Relaxed structures: Fm-3m Pt(111) on P63/mmc Tl(0001)

7 cells of Pt(111) on 4 of Tl(0001), with [3-1-2] along [11-20]; the film is strained by −5.0% and −5.0% in the plane and +6.5% along its normal. The learned potential PET-MAD placed the film on the substrate, for up to three pairs of terminations. DFT then relaxed up to 6 Å on each side of the interface, with the rest of the substrate held and the rest of the film rigid, and the same atoms of each slab alone.

The interface (Pt42Tl20), relaxed in r2SCAN+rVV10:
62
Lattice="6.9977 0 0 -3.4989 6.0602 0 0 0 40.32" pbc="T T F"
Tl 1.748 1.008 7.16
Tl 5.247 1.008 7.16
Tl -0.001 4.038 7.16
Tl 3.498 4.038 7.16
Tl -0.001 2.016 9.97
Tl 3.498 2.016 9.97
Tl -1.75 5.046 9.97
Tl 1.749 5.046 9.97
Tl 1.749 1.01 12.73
Tl 5.248 1.01 12.73
Tl 0 4.04 12.73
Tl 3.499 4.04 12.73
Tl -0.274 2.182 15.578
Tl 3.232 2.212 15.558
Tl -2.052 5.233 15.559
Tl 1.426 5.232 15.567
Tl 4.896 1.636 18.446
Tl 1.549 1.654 18.421
Tl -0.422 4.521 18.424
Tl 3.039 4.785 18.43
Pt 1.407 3.748 20.732
Pt 5.407 0.277 20.907
Pt 3.399 2.014 20.88
Pt -1.09 2.881 20.87
Pt 0.901 1.148 21.029
Pt 3.913 4.606 21.019
Pt -0.591 5.483 21.003
Pt 4.037 0.232 23.421
Pt -0.47 1.096 23.43
Pt 2.039 1.965 23.419
Pt 4.535 2.827 23.382
Pt 0.037 3.692 23.35
Pt 2.521 4.553 23.395
Pt -1.966 5.424 23.463
Pt 3.27 2.47 25.842
Pt -1.227 3.335 25.833
Pt 1.269 4.199 25.824
Pt 5.268 0.739 25.855
Pt 0.769 1.603 25.859
Pt 3.767 5.064 25.867
Pt -0.726 5.932 25.865
Pt 4.006 0.394 28.283
Pt -0.492 1.259 28.283
Pt 2.007 2.125 28.283
Pt 4.506 2.991 28.283
Pt 0.008 3.857 28.283
Pt 2.507 4.722 28.283
Pt -1.992 5.588 28.283
Pt 2.512 0.677 30.695
Pt 5.011 1.543 30.695
Pt 0.513 2.408 30.695
Pt 3.012 3.274 30.695
Pt -1.486 4.14 30.695
Pt 1.013 5.006 30.695
Pt 3.512 5.871 30.695
Pt 5.509 0.096 33.164
Pt 1.011 0.961 33.164
Pt 3.51 1.827 33.164
Pt -0.989 2.693 33.164
Pt 1.51 3.558 33.164
Pt 4.01 4.424 33.164
Pt -0.489 5.29 33.164

The strained slab of Fm-3m Pt(111) alone (Pt42), relaxed in r2SCAN+rVV10:
42
Lattice="6.9977 0 0 -3.4989 6.0602 0 0 0 25.6" pbc="T T F"
Pt 5.316 0.475 6.74
Pt 0.818 1.34 6.74
Pt 3.317 2.206 6.739
Pt -1.181 3.072 6.739
Pt 1.318 3.938 6.739
Pt 3.817 4.803 6.739
Pt -0.682 5.669 6.739
Pt 4.023 0.248 9.181
Pt -0.476 1.113 9.181
Pt 2.024 1.979 9.181
Pt 4.523 2.845 9.181
Pt 0.024 3.711 9.181
Pt 2.523 4.576 9.181
Pt -1.975 5.442 9.181
Pt 5.26 0.769 11.601
Pt 0.762 1.635 11.601
Pt 3.261 2.5 11.601
Pt -1.237 3.366 11.601
Pt 1.262 4.232 11.601
Pt 3.761 5.098 11.601
Pt -0.738 5.963 11.601
Pt 3.96 0.492 14.023
Pt -0.539 1.358 14.023
Pt 1.96 2.224 14.023
Pt 4.46 3.089 14.023
Pt -0.039 3.955 14.023
Pt 2.46 4.821 14.023
Pt -2.038 5.687 14.023
Pt 2.466 0.776 16.435
Pt 4.965 1.641 16.435
Pt 0.466 2.507 16.435
Pt 2.966 3.373 16.435
Pt -1.533 4.239 16.435
Pt 0.966 5.104 16.435
Pt 3.465 5.97 16.435
Pt 5.462 0.194 18.904
Pt 0.964 1.06 18.904
Pt 3.463 1.926 18.904
Pt -1.035 2.791 18.904
Pt 1.464 3.657 18.904
Pt 3.963 4.523 18.904
Pt -0.536 5.389 18.904
